Relaxed structures: amorphous Ge22Si19S29.5Se29.5

A learned potential made each cell by melting and quenching, and set its density. DFT then relaxed only the atoms.

A cell of the glass (Ge18S24Se24Si15), relaxed in r2SCAN-D3:
81
Lattice="13.2845 0 0 0 13.2845 0 0 0 13.2845" pbc="T T T"
Se 1.27 3.56 0.531
Se 10.923 3.448 0.667
Se 1.263 10.698 0.656
Si 1.799 1.32 0.879
Ge 9.046 1.837 0.853
S 1.855 6.975 1.164
S 11.911 8.416 1.302
Ge 8.66 12.608 1.382
Si 4.579 9.333 1.539
Ge 3.683 3.891 1.589
S 5.174 11.347 1.622
Si 2.305 8.989 1.719
S 10.662 11.729 1.691
Se 13.263 0.531 1.947
S 7.256 2.99 1.861
Ge 12.685 2.845 2.089
Se 3.661 1.383 2.243
Ge 10.046 9.538 2.449
S 5.358 8.182 3.216
Ge 6.898 12.951 3.27
Ge 12.5 6.037 3.401
S 10.106 6.111 3.382
S 1.936 9.139 3.815
S 12.84 3.698 4.056
S 11.715 10.03 4.147
S 7.966 11.005 4.193
Se 2.932 5.742 4.481
Si 3.608 7.979 4.47
Se 8.491 1.228 4.629
Ge 9.745 12.314 5.21
Si 10.185 6.196 5.448
Se 5.237 12.574 5.947
Se 12.412 6.595 6.007
Ge 11.466 8.915 5.974
S 9.466 4.362 6.217
Se 4.295 2.738 6.299
Ge 6.792 10.645 6.307
Si 4.054 5.07 6.352
Se 9.226 8.07 6.369
S 3.804 8.883 6.412
S 5.931 6.105 6.482
Ge 7.117 0.613 6.566
S 12.755 1.686 7.099
Se 8.482 12.176 7.585
Si 4.604 7.329 7.651
S 12.211 9.992 7.683
Ge 6.564 2.77 7.774
S 2.389 0.014 8.043
S 3.103 5.863 8.073
Si 9.763 4.371 8.333
Si 3.558 1.768 8.404
Si 0.857 1.344 8.676
Se 9.386 2.115 8.711
Si 11.631 2.314 8.802
S 11.781 4.448 9.014
S 2.078 3.028 9.229
Ge 12.345 8.076 9.16
Se 8.429 5.902 9.33
Ge 9.639 8.256 9.264
S 5.566 8.162 9.357
Se 5.41 1.394 9.552
Se 12.674 1.068 10.407
Se 2.615 10.142 10.404
Ge 4.008 8.312 10.981
S 2.842 6.424 11.197
Se 12.223 9.856 11.171
Ge 9.212 5.528 11.827
Se 8.174 2.333 11.905
Se 12.6 6.229 11.937
Se 9.278 8.104 12.027
Si 1.077 9.561 11.974
S 2.481 0.412 12.413
Si 1.29 7.255 12.407
Se 4.629 3.313 12.538
Ge 5.64 11.601 12.545
Se 8.035 11.844 12.49
Si 11.437 8.121 12.627
S 7.11 5.69 12.823
Se 5.548 8.664 12.793
Ge 4.645 0.844 13.184
Si 6.85 3.648 13.168

A cell of the glass (Ge17S23Se23Si15), relaxed in r2SCAN-D3:
78
Lattice="13.1155 0 0 0 13.1155 0 0 0 13.1155" pbc="T T T"
S 0.621 1.779 0.406
S 11.494 8.956 0.392
Si 0.738 3.925 0.67
Si 7.111 2.428 0.862
Ge 3.618 7.947 1.063
S 8.627 3.89 1.323
Si 9.68 9.549 1.359
Se 3.764 12.557 1.397
S 12.042 4.817 1.487
Se 7.45 0.362 1.692
Se 5.078 3.013 1.69
Si 6.533 8.423 1.844
Se 0.36 11.468 1.832
S 8.594 7.796 1.933
S 2.024 4.537 2.298
Ge 4.025 10.223 2.536
Se 5.154 6.832 2.666
Ge 5.353 0.871 2.75
S 0.697 7.817 2.833
Si 0.324 5.686 2.861
Se 10.987 1.344 2.992
Si 2.056 12.512 2.978
Se 6.366 10.335 3.104
Ge 11.733 12.287 3.183
Se 9.972 10.645 3.332
S 1.583 1.334 3.651
Se 2.973 11.218 4.578
S 12.774 5.583 4.89
Si 0.287 7.62 4.915
Ge 5.784 0.629 5.314
S 7.115 2.678 5.365
S 12.329 12.283 5.422
Ge 10.657 1.113 5.511
Ge 0.812 0.845 5.727
S 3.98 2.209 5.838
S 11.972 8.948 5.772
S 4.963 5.547 6.136
Se 12.523 2.559 6.42
Se 2.011 8.058 6.383
Si 5.594 3.52 6.493
Se 6.216 9.925 6.599
Ge 7.664 7.817 6.864
Si 0.266 9.171 7.383
Ge 2.688 1.019 7.452
Ge 1.806 5.061 7.806
Se 4.055 12.287 7.908
Se 9.302 9.406 8.108
S 0.685 11.125 8.158
S 7.856 12.86 8.176
Si 5.067 5.649 8.278
Si 7.492 10.849 8.311
S 5.884 3.684 8.62
Ge 4.743 9.163 8.628
Se 12.693 5.68 8.907
S 6.387 7.268 8.897
Ge 1.945 2.766 9.119
Ge 12.517 8.024 9.25
S 3.319 6.101 9.32
Ge 5.781 13.096 9.551
Ge 8.926 5.754 9.756
S 0.107 1.676 9.957
Ge 10.202 8.067 10.147
Se 6.249 10.556 10.196
Si 0.415 10.935 10.33
Se 11.417 11.674 10.838
Se 3.376 2.258 11.019
Se 10.413 3.878 11
Se 0.916 8.809 10.964
Ge 12.04 5.818 11.525
Se 1.954 12.09 11.548
Si 1.411 1.251 11.563
S 7.268 2.495 11.841
S 7.78 6.009 11.764
Si 10.493 9.821 11.818
Se 1.204 4.955 11.861
Si 8.536 4.148 12.338
S 8.768 10.589 12.833
Se 5.578 8.826 12.951

A cell of the glass (Ge17S23Se23Si15), relaxed in r2SCAN-D3:
78
Lattice="13.1155 0 0 0 13.1155 0 0 0 13.1155" pbc="T T T"
Se 7.072 7.905 0.108
Se 9.521 0.436 0.432
S 0.337 0.626 1.008
Si 8.843 4.584 1.012
S 3.839 1.429 1.173
S 10.079 6.281 1.409
Ge 0.623 11.471 1.565
S 6.785 4.555 1.665
S 4.283 6.897 1.686
Si 6.385 6.603 1.912
Se 9.282 9.722 2.053
S 9.823 3.149 2.243
S 12.827 8.507 2.43
S 12.954 4.505 2.837
Si 10.868 4.9 2.826
Se 5.885 10.531 3.047
S 11.883 11.829 2.996
Si 11.265 9.856 3.174
Ge 2.564 11.862 3.35
Si 7.686 9.248 3.607
S 7.201 7.164 3.794
Si 0.143 8.559 4.51
S 7.375 0.475 4.631
S 1.373 0.301 4.676
S 10.596 5.635 4.817
Si 12.648 5.113 4.855
Si 6.644 11.597 4.914
S 11.333 9.109 5.212
Se 1.834 10.028 5.204
Se 1.135 6.681 5.323
Se 4.398 2.504 5.662
Se 8.171 10.065 5.674
S 12.981 3.436 6.13
Si 5.929 0.868 6.164
Si 0.994 12.043 6.217
S 5.141 11.995 6.351
Se 11.944 12.246 6.844
Ge 2.087 1.707 7.657
Ge 12.067 7.283 7.731
Ge 5.146 3.234 7.843
S 6.722 1.628 7.981
Se 6.326 5.299 7.97
Si 12.269 3.855 8.114
Se 2.266 12.23 8.091
Se 2.88 7.258 8.288
Se 10.105 4.13 8.601
Se 9.792 7.985 8.696
Ge 11.686 11.104 8.954
S 12.974 2.056 9.079
S 0.045 5.531 9.103
Ge 9.207 10.562 9.07
Ge 0.001 9.119 9.165
Se 3.369 3.054 9.317
Ge 4.968 6.786 9.26
Ge 2.506 9.378 9.265
Se 6.198 8.757 9.489
S 9.057 0.559 10.235
Ge 4.595 10.357 10.451
Ge 11.211 5.121 10.656
Se 12.547 12.218 11.024
Ge 10.06 7.975 11.129
Ge 12.338 2.864 11.194
Ge 7.934 6.36 11.24
Se 4.611 5.745 11.407
Se 12.602 8.475 11.492
Se 9.199 10.212 11.52
Se 2.995 13.046 11.459
Ge 10.879 0.812 11.62
Se 6.274 2.225 11.744
Si 7.82 0.548 12.012
S 8.808 4.282 12.042
Se 1.3 3.297 12.326
S 3.666 9.262 12.4
Si 4.877 0.624 12.566
S 6.381 12.189 12.706
Si 4.753 7.543 12.799
Ge 11.894 10.586 12.823
Si 2.031 1.255 13.092

A cell of the glass (Ge18S24Se24Si15), relaxed in r2SCAN-D3:
81
Lattice="13.2845 0 0 0 13.2845 0 0 0 13.2845" pbc="T T T"
Ge 1.491 10.524 0.022
Ge 8.322 3.317 0.067
Ge 2.691 6.342 0.258
S 8.413 7.079 0.305
Si 4.814 8.889 0.347
Se 2.181 2.293 0.6
Si 7.28 0.554 0.709
Si 6.045 11.342 0.67
Se 12.973 12.417 0.832
Si 10.218 6.191 0.939
S 10.133 4.1 1.276
Se 5.059 6.789 1.354
Se 0.365 8.895 1.549
Se 6.621 2.492 1.714
S 4.389 10.451 1.731
S 7.562 12.094 1.939
Ge 8.779 8.65 1.979
S 0.721 5.094 2.604
Se 10.695 7.397 2.806
S 12.86 1.853 3.18
S 4.205 4.337 3.482
Si 4.703 6.397 3.65
S 9.462 1.216 3.885
Si 13.122 3.779 4.038
Si 2.279 5.115 4.058
Ge 7.863 3.085 4.23
Se 11.626 12.017 4.332
S 2.927 7.132 4.514
Si 11.467 0.992 4.572
Se 6.72 6.811 4.637
Se 11.13 4.632 4.689
Ge 7.845 13.051 5.202
Se 0.462 9.278 5.323
S 4.931 10.075 5.299
Se 6.386 1.737 5.486
S 1.384 3.898 5.539
S 1.618 12.752 5.624
Si 13.238 11.408 5.824
Si 6.373 8.651 5.96
Se 8.48 9.611 5.996
S 12.005 1.636 6.562
Si 11.089 3.573 6.686
S 9.139 12.985 7.233
S 9.07 3.543 7.298
Si 4.858 10.265 7.454
Ge 0.491 9.082 7.766
Si 8.189 11.225 7.767
Ge 2.186 12.903 7.783
S 5.631 8.32 7.934
Ge 10.075 8.475 8.038
Se 12.479 11.202 7.962
S 6.131 11.851 8.058
Se 3.908 1.194 8.186
Se 12.07 4.83 8.311
Se 2.867 10.612 8.495
Se 2.583 4.729 8.735
Si 9.838 4.812 8.882
Se 8.669 6.74 9.022
Ge 0.498 0.487 9.382
Ge 2.246 2.395 9.468
Se 9.001 10.153 9.552
Se 6.16 3.336 9.833
Ge 4.84 5.366 9.824
Ge 11.353 0.587 10.387
S 9.694 3.854 10.729
Ge 1.722 4.355 11.171
Se 1.935 12.921 11.171
Ge 7.597 4.768 11.313
Se 13.21 9.703 11.378
S 12.326 2.018 11.911
Ge 3.757 2.297 11.91
S 3.912 4.745 12.101
Se 3.317 8.301 12.068
Ge 11.752 11.677 12.093
S 11.768 6.579 12.732
S 6.554 9.67 12.719
Ge 0.704 0.865 12.808
S 5.667 13.055 12.777
S 9.015 1.121 12.974
Se 10.277 9.985 13.126
Si 12.15 8.629 13.169

A cell of the glass (Ge17S23Se23Si15), relaxed in r2SCAN-D3:
78
Lattice="13.1155 0 0 0 13.1155 0 0 0 13.1155" pbc="T T T"
S 0.44 5.812 0.796
Ge 3.523 1.954 1.278
Se 10.142 6.934 1.517
S 9.359 11.106 1.451
Se 2.77 12.723 1.58
Se 6.301 6.959 1.859
Si 11.94 5.88 2.23
Ge 8.853 4.845 2.289
Se 2.806 8.418 2.34
Si 1.627 6.474 2.446
S 5.706 10.98 2.674
S 11.198 3.942 2.857
Se 5.418 1.627 3.019
S 3.204 5.146 2.994
S 11.129 0.559 3.05
Si 4.396 6.938 3.076
Si 4.408 12.558 3.088
Si 10.234 11.732 3.288
S 0.033 6.644 3.866
Si 7.124 7.101 4.026
Se 11.894 10.247 3.98
Ge 9.046 1.557 4.081
Se 8.364 8.951 4.3
S 8.217 5.374 4.535
Se 0.683 2.413 4.667
Se 8.662 12.256 4.847
Ge 6.537 10.557 4.853
S 5.201 7.283 5.025
Ge 11.803 4.059 5.223
Ge 12.116 0.491 5.329
Se 3.714 12.575 5.313
Ge 4.762 1.566 5.422
Se 10.379 2.168 6.153
Si 11.665 9.678 6.199
S 6.812 1.746 6.383
Se 10.908 7.447 6.381
Si 1.514 2.413 6.804
Se 3.66 3.178 6.759
Se 0.711 9.405 7.023
Ge 0.216 6.802 7.105
Se 10.578 11.121 7.512
S 1.091 0.596 7.842
Se 7.383 8.081 7.97
S 0.523 3.755 8.123
S 7.264 11.77 8.127
Si 6.663 0.728 8.274
Se 3.911 9.944 8.282
Ge 9.713 7.911 8.559
S 4.634 0.349 8.85
Si 5.405 11.46 9.067
S 5.924 4.89 9.184
Si 0.228 1.943 9.327
Ge 13.019 9.194 9.44
S 7.829 1.883 9.59
Si 7.303 6.48 9.56
Se 9.488 5.84 9.725
Se 0.102 6.752 9.701
Ge 2.722 6.768 9.718
Ge 10.639 9.922 9.654
S 11.349 1.614 9.792
Ge 3.567 2.786 10.343
Si 3.523 10.197 10.542
S 5.479 10.836 11.107
S 2.135 11.648 11.111
Se 1.381 1.98 11.271
Si 5.547 5.214 11.28
Se 8.569 11.783 11.321
S 6.471 7.121 11.449
S 2.85 8.407 11.501
Ge 7.425 0.804 11.605
Se 3.272 5.095 11.617
Ge 0.798 9.859 11.703
Ge 11.706 1.959 12.134
Ge 5.131 1.923 12.348
S 6.371 3.86 12.676
Se 12.083 12.649 12.75
Si 9.87 12.53 13.021
S 9.119 1.467 13.091

A cell of the glass (Ge17S23Se23Si15), relaxed in r2SCAN-D3:
78
Lattice="13.1155 0 0 0 13.1155 0 0 0 13.1155" pbc="T T T"
Si 0.849 2.406 0.448
S 0.132 4.42 0.386
Ge 2.872 11.095 0.614
Si 11.462 3.41 0.974
Se 1.151 9.585 1.017
S 6.948 4.581 1.218
S 12.31 1.484 1.408
Se 2.85 2.148 1.472
Si 8.7 3.461 1.621
S 4.513 9.96 1.639
Si 5.665 11.73 1.806
Se 7.727 10.81 2.099
Ge 2.712 13.005 2.142
Ge 12.667 11.022 2.532
S 8.173 1.619 2.612
Se 10.439 4.531 2.651
S 4.234 4.661 3.223
Si 6.318 5.148 3.19
Se 6.784 7.34 3.33
S 4.715 12.982 3.262
S 0.986 12.535 3.485
S 0.654 5.728 3.836
Ge 2.888 6.616 4.15
S 11.978 9.726 4.304
Si 8.096 2.257 4.658
S 7.466 4.334 4.824
Se 1.765 2.435 5.028
Se 5.58 10.005 5.244
Ge 5.329 7.565 5.265
S 1.999 9.462 5.345
Ge 4.024 3.426 5.394
Se 10.204 2.238 5.475
Si 1.045 4.507 5.471
S 6.848 0.914 5.713
Si 0.07 10.275 5.968
Se 9.097 8.266 6.316
Si 3.67 10.361 6.291
Se 2.87 5.528 6.468
Se 0.049 12.376 6.659
S 12.459 4.573 6.768
S 3.612 12.435 6.795
Ge 6.978 7.547 7.246
Ge 9.526 2.416 7.747
Se 12.513 9.001 7.868
Ge 7.196 1.286 7.963
Si 10.157 9.284 8.029
Se 5.903 3.453 8.183
Se 9.959 11.486 8.238
Si 13.069 3.399 8.424
S 1.909 2.466 8.463
Se 3.699 9.472 8.527
Ge 7.356 5.396 8.579
Si 4.386 11.722 8.634
Se 9.572 4.638 8.666
Se 6.629 11.519 8.846
Se 11.54 1.725 8.926
Ge 12.4 11.58 8.878
Ge 6.209 9.109 9.137
S 9.418 8.078 9.676
S 0.284 4.725 10.096
S 3.383 12.737 10.171
Ge 4.375 6.29 10.263
Si 1.803 3.276 10.438
Ge 5.876 3.244 10.744
S 6.65 5.539 10.793
S 3.575 4.156 11.328
Si 9.822 9.043 11.549
S 1.075 1.617 11.585
Ge 5.624 9.314 11.651
Se 9.019 11.164 11.712
Ge 4.284 11.442 11.781
Se 11.989 8.767 12.016
Se 4.225 7.541 12.37
Se 9.658 3.053 12.704
Ge 12.436 10.961 12.939
Se 5.783 12.9 12.929
S 8.656 8.043 13.04
Si 7.622 9.926 13.053
